Relaxed structures from a DFT study of an O vacancy near the interface of SiO2 on the polar faces of 4H-SiC

They can include metastable forms and reference structures, such as a clean host or a free molecule. Learned potentials proposed many of the starting structures, and made any amorphous part.

A periodic cell (C91H8O62Si120, charge +2), relaxed in r2SCAN:
281
Lattice="11.0972 0 0 -0.4268 11.089 0 -0.8096 0.6209 25.9901" pbc="T T T"
C 4.036 4.639 0.48
C 4.918 1.641 0.628
C 3.162 7.635 0.613
C 10.838 0.118 0.737
C 7.953 1.05 0.705
C 1.872 2.388 0.742
C 0.953 5.302 0.693
C 6.147 6.863 0.674
C 8.268 9.029 0.682
C 2.306 10.57 0.74
C 10.002 3.052 0.757
C 7.016 3.893 0.75
C 9.18 6.068 0.776
C 0.178 8.296 0.785
C 5.293 9.821 0.764
Si 3.611 2.906 1.214
Si 2.742 5.868 1.151
Si 7.02 10.329 1.246
Si 6.576 2.181 1.326
Si 5.717 5.134 1.265
Si 7.837 7.334 1.332
Si 4.867 8.092 1.314
Si 1.889 8.832 1.327
Si 4.02 11.052 1.342
Si 1.444 0.667 1.36
Si 0.587 3.581 1.364
Si 8.723 4.318 1.361
Si -0.235 6.604 1.422
Si 9.97 9.51 1.356
Si 9.622 1.371 1.473
C 3.613 2.899 3.148
C 2.742 5.845 3.11
C 1.462 0.67 3.245
C 6.59 2.15 3.216
C 0.612 3.611 3.245
C 8.73 4.358 3.239
C 5.72 5.11 3.174
C 7.872 7.317 3.215
C 4.875 8.072 3.201
C 1.901 8.808 3.218
C 9.997 9.523 3.242
C 7.031 10.313 3.173
C 4.03 11.037 3.225
C 9.597 1.39 3.312
C -0.226 6.572 3.27
Si 6.164 0.43 3.848
Si 3.178 1.181 3.843
Si 5.301 3.389 3.827
Si 2.333 4.128 3.808
Si 7.429 5.595 3.838
Si 4.442 6.343 3.809
Si 1.494 7.078 3.841
Si 6.585 8.575 3.823
Si 0.203 1.898 3.908
Si 8.292 2.635 3.874
Si 10.437 4.846 3.876
Si 9.575 7.811 3.876
Si 3.602 9.311 3.853
Si 0.614 10.031 3.869
Si 8.72 10.755 3.885
C 6.172 0.413 5.743
C 3.185 1.169 5.749
C 5.314 3.377 5.731
C 2.343 4.122 5.724
C 7.443 5.593 5.733
C 4.455 6.34 5.716
C 1.495 7.071 5.737
C 6.592 8.563 5.724
C 3.61 9.301 5.75
C 0.202 1.895 5.785
C 8.298 2.629 5.758
C 10.443 4.847 5.758
C 9.586 7.805 5.759
C 0.623 10.027 5.766
C 8.726 10.752 5.769
Si 1.485 0.665 6.399
Si 9.582 1.393 6.382
Si 6.589 2.132 6.372
Si 3.615 2.887 6.38
Si 0.641 3.625 6.377
Si 8.73 4.356 6.366
Si 5.733 5.105 6.354
Si 2.766 5.839 6.376
Si -0.213 6.574 6.367
Si 7.868 7.322 6.357
Si 4.888 8.062 6.366
Si 1.911 8.794 6.385
Si 10.015 9.529 6.395
Si 7.019 10.274 6.391
Si 4.04 11.021 6.386
C 8.736 4.353 8.246
C 5.732 5.107 8.239
C -0.206 6.578 8.244
C 7.868 7.329 8.234
C 1.485 0.667 8.29
C 9.582 1.387 8.258
C 6.587 2.122 8.258
C 3.619 2.882 8.281
C 0.65 3.625 8.259
C 2.766 5.839 8.275
C 4.893 8.06 8.262
C 1.914 8.794 8.277
C 10.017 9.532 8.28
C 7.02 10.276 8.284
C 4.041 11.017 8.284
Si 7 3.85 8.842
Si 9.172 6.108 8.831
Si 7.883 0.91 8.925
Si 4.892 1.645 8.945
Si 1.919 2.394 8.931
Si 10.047 3.1 8.86
Si 4.043 4.602 8.922
Si 1.064 5.341 8.917
Si 6.173 6.824 8.893
Si 3.199 7.56 8.922
Si 0.208 8.295 8.907
Si 8.306 9.04 8.91
Si 5.318 9.777 8.928
Si 2.341 10.517 8.921
Si -0.654 11.26 8.916
C 10.064 3.084 10.726
C 6.994 3.84 10.693
C 9.173 6.113 10.678
C 7.889 0.915 10.836
C 1.919 2.404 10.835
C 4.05 4.603 10.828
C 1.066 5.336 10.825
C 6.176 6.823 10.788
C 3.205 7.562 10.827
C 0.204 8.29 10.796
C 8.306 9.039 10.804
C 5.322 9.777 10.833
C 2.338 10.518 10.807
C -0.658 11.269 10.807
C 4.891 1.644 10.872
Si 8.734 4.355 11.118
Si 1.481 0.672 11.428
Si 5.778 5.089 11.407
Si -0.248 6.556 11.412
Si 7.889 7.295 11.405
Si 1.905 8.796 11.438
Si 10.021 9.539 11.418
Si 9.594 1.418 11.484
Si 6.614 2.159 11.474
Si 3.612 2.898 11.519
Si 0.615 3.619 11.479
Si 2.777 5.842 11.475
Si 4.911 8.056 11.485
Si 7.029 10.274 11.467
Si 4.031 10.994 11.496
C 8.764 4.314 12.842
C 1.494 0.667 13.279
C 5.838 5.065 13.282
C -0.265 6.519 13.306
C 7.921 7.254 13.294
C 1.897 8.785 13.308
C 10.034 9.545 13.284
C 6.636 2.163 13.404
C 0.586 3.614 13.424
C 2.808 5.85 13.378
C 4.94 8.042 13.422
C 7.038 10.265 13.355
C 4.035 10.969 13.409
C 9.601 1.433 13.46
C 3.604 2.91 13.473
Si 7.653 5.427 13.824
Si 8.369 2.867 13.916
Si 10.212 4.784 13.878
Si 1.436 7.064 13.922
Si 9.614 7.8 13.868
Si 0.634 10.037 13.914
Si 6.178 0.416 14
Si 3.179 1.139 13.985
Si 0.243 1.864 14.026
Si 5.365 3.405 13.998
Si 4.58 6.289 13.962
Si 6.68 8.512 13.998
Si 8.744 10.755 13.981
Si 2.269 4.187 14.066
Si 3.574 9.21 14.059
C 8.731 4.404 15.169
H 1.264 7.138 15.366
O 9.565 7.909 15.492
O 6.043 0.412 15.608
O 2.978 1.02 15.611
O 5.537 3.62 15.622
O 4.857 6.154 15.581
O 7.015 8.524 15.623
O 0.69 10.209 15.553
O 8.756 10.469 15.606
O 0.456 1.655 15.677
O 2.029 4.471 15.672
O 3.355 8.948 15.67
Si 8.514 8.953 16.182
Si 1.556 0.538 16.255
H 8.71 4.449 16.256
Si 5.237 4.907 16.574
H 10.417 1.714 17.136
Si 2.438 5.141 17.106
O 2.484 6.753 17.073
Si 3.11 8.249 17.138
Si 6.227 0.723 17.179
O 7.436 1.79 17.297
O 3.912 4.575 17.433
O 6.339 5.248 17.7
O 8.807 8.83 17.737
O 4.88 1.4 17.797
O 4.571 8.18 17.809
O 1.249 11.498 17.85
O 6.141 10.375 17.87
O 9.986 1.428 17.952
O 2.094 9.093 18.072
O 1.511 4.61 18.312
Si 8.602 2.118 18.375
O 8.793 3.736 18.519
Si 5.631 9.044 18.661
O 9.072 6.429 18.954
Si 8.434 7.931 19.033
Si 1.486 10.307 18.96
O 6.812 8.01 19.07
Si 4.534 2.2 19.177
O 2.968 2.613 19.3
Si 5.988 4.982 19.311
O 5.497 3.451 19.416
Si 1.847 3.721 19.64
Si 8.853 4.943 19.639
O 0.061 10.028 19.658
O 8.106 1.416 19.75
H 4.976 5.912 19.805
O 4.906 9.565 19.993
O 0.428 3.096 20.117
O 7.331 5.082 20.221
O 2.516 10.618 20.189
O 4.925 1.166 20.349
O 9.017 8.669 20.335
Si 4.066 10.743 20.688
Si 10.082 9.771 20.837
O 2.377 4.672 20.873
Si -0.717 3.765 21.093
Si 8.631 1.218 21.261
O 9.281 11.09 21.328
O 9.406 2.595 21.659
O 1.063 6.815 21.724
Si 1.558 5.313 22.116
O -0.245 9.118 22.112
O 7.334 0.945 22.216
O 4.52 10.635 22.244
O 0.183 4.43 22.315
Si 0.186 7.715 22.746
Si 5.61 11.522 23.061
O 9.958 6.843 23.176
O 2.416 5.466 23.497
O 5.201 1.565 23.831
O 8.808 4.49 24.09
O 1.119 7.944 24.059
O 4.094 3.714 24.204
O 9.738 2.037 24.278
O 5.014 6.007 24.272
O 3.923 8.215 24.253
O 6.668 8.24 24.265
O 2.383 10.143 24.323
O 8.703 10.368 24.318
O 6.154 10.663 24.313
O -0.014 11.249 24.317
O 2.592 1.613 24.358
Si 9.583 5.903 24.427
Si 3.616 5.182 24.557
Si 4.056 2.218 24.724
Si 2.43 8.588 24.748
Si 5.296 7.52 24.786
Si 7.306 9.669 24.811
Si 1.484 11.339 24.881
Si 9.615 11.632 24.85
Si 8.784 3.133 25.01
O 7.43 2.149 25.31
O -0.112 5.695 25.27
O 8.562 6.797 25.341
H 0.982 3.019 25.636
H 6.232 4.496 25.644
H -0.649 8.87 25.68
H 4.453 10.452 25.661

A periodic cell (C91H8O62Si120, charge +1, net moment 1 μB), relaxed in r2SCAN:
281
Lattice="11.0972 0 0 -0.4268 11.089 0 -0.8096 0.6209 25.9901" pbc="T T T"
C 4.048 4.629 0.494
C 4.92 1.628 0.638
C 3.154 7.616 0.611
C 7.95 1.03 0.732
C 0.957 5.294 0.718
C 6.146 6.856 0.689
C 8.264 9.021 0.692
C 2.305 10.553 0.749
C 10.837 0.107 0.758
C 1.875 2.376 0.752
C 10.001 3.045 0.783
C 7.022 3.883 0.768
C 9.169 6.062 0.813
C 0.17 8.283 0.793
C 5.291 9.809 0.775
Si 3.615 2.893 1.227
Si 2.74 5.846 1.161
Si 6.586 2.169 1.339
Si 5.727 5.123 1.285
Si 7.841 7.316 1.347
Si 4.863 8.078 1.321
Si 1.883 8.811 1.333
Si 7.021 10.314 1.266
Si 1.449 0.656 1.373
Si 0.594 3.573 1.378
Si 8.725 4.312 1.388
Si -0.238 6.58 1.429
Si 9.971 9.493 1.371
Si 4.022 11.036 1.354
Si 9.62 1.359 1.493
C 2.742 5.839 3.118
C 6.587 2.147 3.228
C 3.613 2.895 3.156
C 5.721 5.108 3.187
C 7.866 7.316 3.229
C 4.869 8.067 3.208
C 1.897 8.801 3.224
C 7.026 10.307 3.186
C 4.027 11.032 3.234
C 1.461 0.665 3.253
C 9.594 1.384 3.327
C 0.611 3.606 3.256
C 8.727 4.353 3.26
C -0.23 6.568 3.283
C 9.992 9.517 3.253
Si 3.178 1.175 3.85
Si 5.303 3.383 3.835
Si 2.334 4.122 3.815
Si 7.43 5.591 3.849
Si 4.441 6.337 3.816
Si 1.49 7.068 3.845
Si 6.583 8.567 3.83
Si 6.163 0.426 3.854
Si 0.204 1.893 3.915
Si 8.291 2.629 3.886
Si 10.438 4.841 3.887
Si 9.574 7.801 3.883
Si 3.599 9.303 3.857
Si 0.612 10.022 3.873
Si 8.719 10.747 3.893
C 6.166 0.417 5.75
C 5.309 3.38 5.74
C 2.34 4.125 5.73
C 7.438 5.595 5.744
C 4.45 6.342 5.724
C 1.49 7.072 5.744
C 6.586 8.564 5.733
C 3.181 1.173 5.755
C 0.198 1.897 5.792
C 8.293 2.631 5.768
C 10.44 4.849 5.768
C 9.581 7.806 5.768
C 3.604 9.303 5.755
C 0.618 10.029 5.771
C 8.721 10.754 5.776
Si 1.479 0.669 6.399
Si 9.576 1.396 6.383
Si 6.583 2.138 6.373
Si 3.61 2.893 6.382
Si 0.638 3.629 6.378
Si 8.725 4.361 6.37
Si 5.726 5.111 6.357
Si 2.76 5.844 6.378
Si -0.219 6.578 6.369
Si 7.861 7.327 6.36
Si 4.881 8.066 6.367
Si 1.905 8.797 6.385
Si 10.008 9.531 6.395
Si 7.012 10.278 6.391
Si 4.034 11.026 6.384
C 5.727 5.115 8.247
C 7.863 7.336 8.24
C 1.48 0.674 8.292
C 9.579 1.397 8.26
C 6.582 2.132 8.26
C 3.615 2.89 8.287
C 0.647 3.633 8.262
C 8.732 4.362 8.253
C 2.761 5.845 8.283
C -0.211 6.585 8.251
C 4.887 8.066 8.268
C 1.908 8.8 8.281
C 10.012 9.539 8.283
C 7.015 10.284 8.287
C 4.035 11.024 8.286
Si 6.994 3.863 8.839
Si 9.164 6.12 8.829
Si 7.876 0.923 8.912
Si 4.885 1.655 8.935
Si 1.912 2.406 8.924
Si 10.043 3.113 8.852
Si 4.035 4.613 8.919
Si 1.056 5.352 8.914
Si 6.166 6.835 8.89
Si 3.19 7.569 8.917
Si 0.199 8.306 8.901
Si 8.297 9.051 8.902
Si 5.309 9.788 8.919
Si 2.332 10.527 8.914
Si -0.662 11.271 8.906
C 10.06 3.107 10.719
C 6.991 3.856 10.697
C 9.166 6.129 10.684
C 7.884 0.931 10.827
C 1.914 2.416 10.839
C 4.044 4.615 10.835
C 1.059 5.353 10.836
C 6.171 6.835 10.796
C 3.197 7.573 10.831
C 0.197 8.303 10.797
C 8.299 9.053 10.803
C 5.313 9.789 10.829
C 2.329 10.53 10.808
C -0.663 11.282 10.803
C 4.886 1.655 10.87
Si 8.738 4.364 11.108
Si 1.476 0.682 11.414
Si 9.595 1.437 11.446
Si 6.612 2.169 11.449
Si 5.777 5.098 11.396
Si -0.254 6.573 11.406
Si 7.887 7.309 11.396
Si 1.9 8.806 11.423
Si 10.017 9.551 11.399
Si 7.023 10.289 11.439
Si 3.61 2.904 11.5
Si 0.615 3.632 11.466
Si 2.774 5.852 11.469
Si 4.906 8.067 11.466
Si 4.024 11.003 11.477
C 8.749 4.352 12.836
C 1.482 0.686 13.278
C 5.827 5.085 13.292
C -0.28 6.549 13.318
C 7.907 7.285 13.304
C 1.882 8.802 13.304
C 10.019 9.571 13.274
C 7.025 10.295 13.333
C 9.596 1.471 13.427
C 6.631 2.183 13.396
C 0.586 3.641 13.442
C 2.803 5.867 13.395
C 4.928 8.065 13.422
C 4.023 10.986 13.404
C 3.601 2.92 13.473
Si 7.649 5.454 13.805
Si 8.369 2.885 13.881
Si 10.211 4.807 13.857
Si 4.58 6.312 13.943
Si 1.428 7.082 13.912
Si 9.601 7.834 13.87
Si 0.621 10.053 13.893
Si 8.736 10.803 13.917
Si 6.168 0.434 13.967
Si 3.169 1.148 13.972
Si 0.234 1.884 14.004
Si 5.36 3.412 13.964
Si 6.668 8.547 13.97
Si 3.56 9.226 14.034
Si 2.283 4.192 14.059
C 8.738 4.415 15.152
H 1.257 7.147 15.361
O 9.531 7.993 15.508
O 0.671 10.213 15.544
O 6.02 0.443 15.589
O 2.961 1.029 15.61
O 5.524 3.614 15.629
O 4.89 6.181 15.597
O 6.985 8.608 15.612
O 8.735 10.581 15.557
O 0.426 1.664 15.672
O 2.15 4.432 15.707
O 3.329 8.954 15.658
Si 8.482 9.078 16.121
Si 1.53 0.546 16.227
H 8.769 4.429 16.237
Si 5.225 4.906 16.522
Si 6.185 0.787 17.137
H 10.406 1.76 17.097
Si 2.447 5.142 17.131
O 2.451 6.75 17.096
Si 3.068 8.256 17.106
O 7.459 1.773 17.273
O 3.983 4.689 17.535
O 4.901 1.593 17.738
O 8.705 9.094 17.704
O 6.347 5.172 17.789
O 4.534 8.162 17.783
O 1.211 11.495 17.831
O 5.967 10.465 17.914
O 10.032 1.6 17.978
O 2.086 9.1 18.075
O 1.522 4.584 18.329
Si 8.587 2.14 18.367
O 8.639 3.797 18.45
O 8.699 6.52 18.352
Si 7.907 5.177 18.66
Si 5.503 9.103 18.654
Si 8.329 8.048 18.859
Si 1.434 10.309 18.938
O 6.736 8.142 19.067
Si 4.463 2.181 19.178
O 2.904 2.553 19.244
Si 5.579 5.044 19.447
O 5.289 3.502 19.622
O 0.005 9.986 19.602
O 8.094 1.479 19.75
Si 1.823 3.68 19.653
H 4.591 6.053 19.773
O 7.073 5.31 20.048
O 4.742 9.501 20.004
O 0.465 2.988 20.18
O 9.118 8.396 20.198
O 2.418 10.649 20.203
O 4.905 1.097 20.265
Si 3.97 10.722 20.706
Si 10.053 9.599 20.768
O 2.411 4.592 20.886
Si 8.6 1.094 21.239
O 9.108 10.847 21.19
O 9.516 2.361 21.696
Si 0.016 2.702 21.747
O 0.957 6.595 21.739
O -0.256 8.977 22.033
O 7.277 0.88 22.158
Si 1.608 5.176 22.19
O 4.448 10.65 22.244
O 0.427 4.091 22.547
Si 0.162 7.593 22.745
Si 5.575 11.499 23.07
O 9.921 6.779 23.196
O 2.52 5.507 23.486
O 5.201 1.572 23.819
O 1.141 7.892 24.001
O 8.798 4.453 24.103
O 4.082 3.693 24.208
O 9.774 2.042 24.315
O 5.064 5.984 24.295
O 3.923 8.175 24.256
O 6.663 8.242 24.265
O 2.357 10.101 24.318
O 8.68 10.392 24.316
O 6.132 10.639 24.299
O -0.021 11.226 24.328
O 2.606 1.571 24.356
Si 9.557 5.867 24.476
Si 3.662 5.172 24.6
Si 4.055 2.201 24.748
Si 2.424 8.546 24.75
Si 5.308 7.506 24.813
Si 7.299 9.666 24.831
Si 1.482 11.308 24.899
Si 9.617 11.625 24.891
Si 8.785 3.119 25.049
O 7.447 2.118 25.319
O -0.116 5.666 25.275
O 8.523 6.762 25.353
H 0.984 3.01 25.647
H 6.248 4.494 25.664
H -0.66 8.856 25.688
H 4.448 10.442 25.673

A periodic cell (C91H8O62Si120, charge +1, net moment 1 μB), relaxed in r2SCAN:
281
Lattice="11.0972 0 0 -0.4268 11.089 0 -0.8096 0.6209 25.9901" pbc="T T T"
C 4.055 4.628 0.498
C 4.927 1.627 0.64
C 3.162 7.618 0.615
C 7.954 1.034 0.733
C 0.965 5.295 0.722
C 6.152 6.856 0.691
C 8.27 9.022 0.693
C 10.845 0.106 0.761
C 1.88 2.376 0.754
C 10.005 3.049 0.784
C 7.028 3.885 0.772
C 9.176 6.062 0.812
C 0.177 8.283 0.795
C 5.297 9.81 0.777
C 2.311 10.555 0.75
Si 3.62 2.891 1.229
Si 2.747 5.847 1.164
Si 6.591 2.17 1.343
Si 5.733 5.124 1.289
Si 7.847 7.316 1.346
Si 4.87 8.079 1.324
Si 1.89 8.813 1.335
Si 7.027 10.315 1.266
Si 1.454 0.656 1.375
Si 0.6 3.573 1.379
Si 8.731 4.314 1.39
Si -0.231 6.58 1.43
Si 9.978 9.493 1.373
Si 4.028 11.036 1.356
Si 9.627 1.359 1.492
C 2.748 5.839 3.12
C 6.592 2.147 3.231
C 3.618 2.894 3.158
C 5.726 5.108 3.19
C 7.872 7.316 3.23
C 4.875 8.067 3.21
C 1.903 8.801 3.225
C 7.032 10.307 3.187
C 4.032 11.032 3.236
C 1.466 0.664 3.256
C 9.6 1.384 3.327
C 0.617 3.606 3.258
C 8.733 4.353 3.261
C -0.224 6.568 3.284
C 9.997 9.516 3.255
Si 5.308 3.383 3.837
Si 2.339 4.122 3.816
Si 4.446 6.337 3.818
Si 1.495 7.068 3.845
Si 6.589 8.567 3.831
Si 6.169 0.425 3.855
Si 3.183 1.175 3.851
Si 0.209 1.892 3.916
Si 8.296 2.629 3.886
Si 10.443 4.84 3.888
Si 7.436 5.591 3.851
Si 9.58 7.8 3.884
Si 3.605 9.303 3.859
Si 0.617 10.022 3.875
Si 8.725 10.747 3.894
C 5.314 3.379 5.741
C 2.345 4.124 5.731
C 7.443 5.594 5.745
C 4.455 6.341 5.726
C 1.495 7.071 5.745
C 6.591 8.563 5.734
C 6.171 0.416 5.751
C 3.186 1.171 5.757
C 0.203 1.896 5.793
C 8.298 2.63 5.769
C 10.444 4.848 5.769
C 9.586 7.805 5.769
C 3.609 9.301 5.756
C 0.623 10.027 5.772
C 8.726 10.753 5.777
Si 1.484 0.667 6.399
Si 9.581 1.395 6.384
Si 6.588 2.137 6.374
Si 3.615 2.892 6.383
Si 0.643 3.628 6.379
Si 8.73 4.36 6.371
Si 5.731 5.11 6.359
Si 2.764 5.843 6.379
Si -0.214 6.577 6.37
Si 7.866 7.326 6.361
Si 4.886 8.065 6.368
Si 1.91 8.796 6.386
Si 10.013 9.53 6.396
Si 7.017 10.276 6.391
Si 4.039 11.024 6.385
C 5.732 5.113 8.248
C 7.867 7.334 8.242
C 1.484 0.673 8.293
C 9.583 1.395 8.26
C 6.587 2.13 8.261
C 3.619 2.888 8.288
C 0.651 3.632 8.263
C 8.736 4.36 8.254
C 2.765 5.843 8.284
C -0.207 6.583 8.252
C 4.891 8.065 8.268
C 1.912 8.798 8.281
C 10.016 9.537 8.284
C 7.019 10.282 8.287
C 4.039 11.022 8.287
Si 6.998 3.861 8.839
Si 9.168 6.118 8.83
Si 7.88 0.921 8.912
Si 4.889 1.653 8.935
Si 1.916 2.404 8.925
Si 10.047 3.111 8.852
Si 4.039 4.611 8.919
Si 1.06 5.35 8.915
Si 6.17 6.833 8.89
Si 3.194 7.567 8.917
Si 0.203 8.304 8.902
Si 8.301 9.049 8.903
Si 5.314 9.786 8.919
Si 2.336 10.525 8.915
Si -0.658 11.269 8.907
C 10.063 3.104 10.719
C 6.994 3.852 10.697
C 9.17 6.126 10.684
C 7.887 0.928 10.828
C 1.917 2.413 10.839
C 4.047 4.613 10.836
C 1.063 5.35 10.836
C 6.175 6.832 10.796
C 3.201 7.571 10.832
C 0.2 8.301 10.798
C 8.302 9.051 10.804
C 5.316 9.787 10.83
C 2.333 10.527 10.808
C -0.659 11.279 10.804
C 4.89 1.652 10.87
Si 8.742 4.361 11.107
Si 1.48 0.679 11.414
Si 9.598 1.433 11.447
Si 6.615 2.165 11.45
Si 5.78 5.095 11.396
Si -0.25 6.57 11.406
Si 7.891 7.307 11.396
Si 1.903 8.803 11.423
Si 10.02 9.548 11.4
Si 7.026 10.286 11.441
Si 3.613 2.901 11.499
Si 0.618 3.629 11.466
Si 2.778 5.849 11.469
Si 4.91 8.063 11.466
Si 4.027 11.001 11.477
C 8.752 4.348 12.836
C 1.485 0.682 13.278
C 5.83 5.08 13.291
C -0.278 6.546 13.318
C 7.909 7.282 13.305
C 1.885 8.799 13.304
C 10.022 9.568 13.275
C 7.027 10.292 13.336
C 9.598 1.467 13.428
C 6.634 2.178 13.397
C 0.589 3.637 13.442
C 2.806 5.864 13.395
C 4.931 8.061 13.422
C 4.025 10.983 13.402
C 3.603 2.917 13.472
Si 7.651 5.45 13.805
Si 8.371 2.881 13.88
Si 10.214 4.803 13.858
Si 4.583 6.308 13.942
Si 1.43 7.079 13.912
Si 9.603 7.831 13.871
Si 0.624 10.049 13.893
Si 8.738 10.799 13.92
Si 6.168 0.43 13.97
Si 3.171 1.145 13.972
Si 0.236 1.88 14.003
Si 5.363 3.407 13.961
Si 6.67 8.543 13.971
Si 3.564 9.224 14.032
Si 2.286 4.189 14.057
C 8.739 4.41 15.151
H 1.256 7.147 15.359
O 9.533 7.989 15.51
O 0.673 10.207 15.544
O 6.01 0.437 15.593
O 2.961 1.026 15.609
O 5.526 3.604 15.627
O 4.897 6.174 15.596
O 6.985 8.604 15.613
O 8.735 10.576 15.56
O 0.427 1.659 15.672
O 2.153 4.429 15.705
O 3.338 8.958 15.658
Si 8.482 9.072 16.125
Si 1.531 0.541 16.228
H 8.767 4.425 16.236
Si 5.23 4.897 16.518
Si 6.151 0.782 17.144
H 10.384 1.734 17.067
Si 2.455 5.145 17.125
O 2.463 6.752 17.084
Si 3.08 8.256 17.103
O 7.414 1.779 17.294
O 3.986 4.681 17.53
O 4.856 1.577 17.74
O 8.7 9.083 17.708
O 6.346 5.154 17.789
O 4.544 8.153 17.781
O 1.21 11.488 17.832
O 10.003 1.565 17.943
O 5.952 10.465 17.926
O 2.099 9.098 18.075
O 1.536 4.601 18.328
O 8.684 6.506 18.35
Si 8.574 2.127 18.355
O 8.646 3.784 18.433
Si 7.905 5.158 18.667
Si 5.501 9.097 18.664
Si 8.328 8.033 18.863
Si 1.433 10.3 18.938
O 6.739 8.146 19.087
Si 4.421 2.167 19.182
O 2.858 2.532 19.266
Si 5.566 5.026 19.438
O 5.251 3.489 19.617
O 0.001 9.967 19.59
Si 1.8 3.689 19.655
O 8.119 1.497 19.764
H 4.591 6.049 19.763
O 7.061 5.274 20.049
O 4.727 9.487 20.008
O 0.397 3.057 20.138
O 9.139 8.356 20.195
O 2.406 10.637 20.211
O 4.886 1.087 20.264
Si 3.959 10.71 20.711
Si 10.055 9.576 20.76
O 2.403 4.589 20.889
Si 8.611 1.063 21.245
O 9.083 10.802 21.171
Si -0.619 3.538 21.343
O 1.005 6.631 21.737
O 9.567 2.269 21.764
O -0.248 8.983 22.035
O 7.278 0.861 22.152
Si 1.616 5.193 22.192
O 4.447 10.639 22.246
O 0.382 4.15 22.51
Si 0.181 7.604 22.747
Si 5.576 11.489 23.07
O 9.946 6.774 23.192
O 2.511 5.479 23.503
O 5.203 1.563 23.814
O 1.149 7.9 24.011
O 8.819 4.452 24.092
O 4.11 3.694 24.216
O 9.77 2.042 24.334
O 5.062 5.989 24.293
O 3.931 8.183 24.258
O 6.671 8.241 24.268
O 2.366 10.108 24.322
O 8.688 10.392 24.317
O 6.137 10.636 24.302
O -0.013 11.232 24.325
O 2.612 1.578 24.358
Si 9.574 5.868 24.476
Si 3.67 5.166 24.608
Si 4.065 2.199 24.749
Si 5.313 7.509 24.814
Si 2.434 8.555 24.756
Si 7.307 9.666 24.832
Si 1.487 11.315 24.899
Si 9.624 11.628 24.89
Si 8.787 3.12 25.053
O 7.437 2.134 25.321
O -0.103 5.667 25.278
O 8.533 6.757 25.351
H 0.988 3.008 25.649
H 6.253 4.494 25.667
H -0.654 8.858 25.689
H 4.454 10.442 25.675
